Relaxed structures: TaNb4

In TaNb4, a fraction x of the Nb atoms was replaced by V. Every composition used one cell of 5 atoms with 4 of these sites, and the atoms and the lattice relaxed.

TaNb4 (I4/m), relaxed in BEEF-vdW (VASP):
{"group": "I4/m", "cell": {"a": 7.415, "c": 3.316}, "sites": [["Nb", "8h", 0.1029, 0.6985, 0.5], ["Ta", "2a", 0, 0, 0]]}

TaNb3V (Cm), relaxed in PBEsol (our DFT code):
{"group": "Cm", "cell": {"a": 10.143, "b": 3.222, "c": 7.174, "beta": 134.64}, "sites": [["Nb", "2a", 0.1082, 0.5, 0.8078], ["Nb", "2a", 0.1934, 0, 0.5896], ["Nb", "2a", 0.303, 0.5, 0.3999], ["Ta", "2a", 0.4989, 0.5, 0.0051], ["V", "2a", 0.3965, 0, 0.1976]]}

TaNb2V2 (Cm), relaxed in PBEsol (our DFT code):
{"group": "Cm", "cell": {"a": 9.978, "b": 3.162, "c": 7.03, "beta": 134.56}, "sites": [["Nb", "2a", 0.1979, 0, 0.8004], ["Nb", "2a", 0.3907, 0, 0.5831], ["Ta", "2a", 0.007, 0, 0.0135], ["V", "2a", 0.0936, 0.5, 0.3972], ["V", "2a", 0.3108, 0.5, 0.2059]]}

TaNb2V2 (Cm), relaxed in BEEF-vdW (VASP):
{"group": "Cm", "cell": {"a": 10.115, "b": 3.201, "c": 7.126, "beta": 134.56}, "sites": [["Nb", "2a", 0.1979, 0, 0.8006], ["Nb", "2a", 0.3889, 0, 0.5816], ["Ta", "2a", 0.0082, 0, 0.0143], ["V", "2a", 0.0929, 0.5, 0.3978], ["V", "2a", 0.3121, 0.5, 0.2058]]}

TaNb2V2 (Cm), relaxed in r2SCAN+SOC (our DFT code):
{"group": "Cm", "cell": {"a": 10.071, "b": 3.186, "c": 7.085, "beta": 134.55}, "sites": [["Nb", "2a", 0.1978, 0, 0.8009], ["Nb", "2a", 0.3888, 0, 0.5809], ["Ta", "2a", 0.008, 0, 0.0146], ["V", "2a", 0.092, 0.5, 0.3968], ["V", "2a", 0.3134, 0.5, 0.2068]]}

TaNb2V2 (Cm), relaxed in HSE06 (our DFT code):
{"group": "Cm", "cell": {"a": 10.093, "b": 3.154, "c": 7.074, "beta": 134.35}, "sites": [["Nb", "2a", 0.1978, 0, 0.8012], ["Nb", "2a", 0.3849, 0, 0.5756], ["Ta", "2a", 0.0113, 0, 0.0185], ["V", "2a", 0.0858, 0.5, 0.3927], ["V", "2a", 0.3202, 0.5, 0.212]]}

TaNbV3 (Cm), relaxed in PBEsol (our DFT code):
{"group": "Cm", "cell": {"a": 9.779, "b": 3.096, "c": 6.836, "beta": 133.98}, "sites": [["Nb", "2a", 0.3085, 0.5, 0.2069], ["Ta", "2a", 0.4932, 0.5, 0.9929], ["V", "2a", 0.1149, 0.5, 0.4254], ["V", "2a", 0.1867, 0, 0.78], ["V", "2a", 0.3967, 0, 0.5948]]}

TaV4 (I4/m), relaxed in PBEsol (our DFT code):
{"group": "I4/m", "cell": {"a": 6.785, "c": 3.033}, "sites": [["Ta", "2a", 0, 0, 0], ["V", "8h", 0.103, 0.6883, 0.5]]}

TaV4 (I4/m), relaxed in BEEF-vdW (VASP):
{"group": "I4/m", "cell": {"a": 6.875, "c": 3.072}, "sites": [["Ta", "2a", 0, 0, 0], ["V", "8h", 0.1044, 0.6877, 0.5]]}

TaV4 (I4/m), relaxed in r2SCAN+SOC (our DFT code):
{"group": "I4/m", "cell": {"a": 6.835, "c": 3.054}, "sites": [["Ta", "2a", 0, 0, 0], ["V", "8h", 0.1042, 0.6875, 0.5]]}

TaV4 (I4/m), relaxed in HSE06 (our DFT code):
{"group": "I4/m", "cell": {"a": 6.817, "c": 3.048}, "sites": [["Ta", "2a", 0, 0, 0], ["V", "8h", 0.1046, 0.6828, 0.5]]}
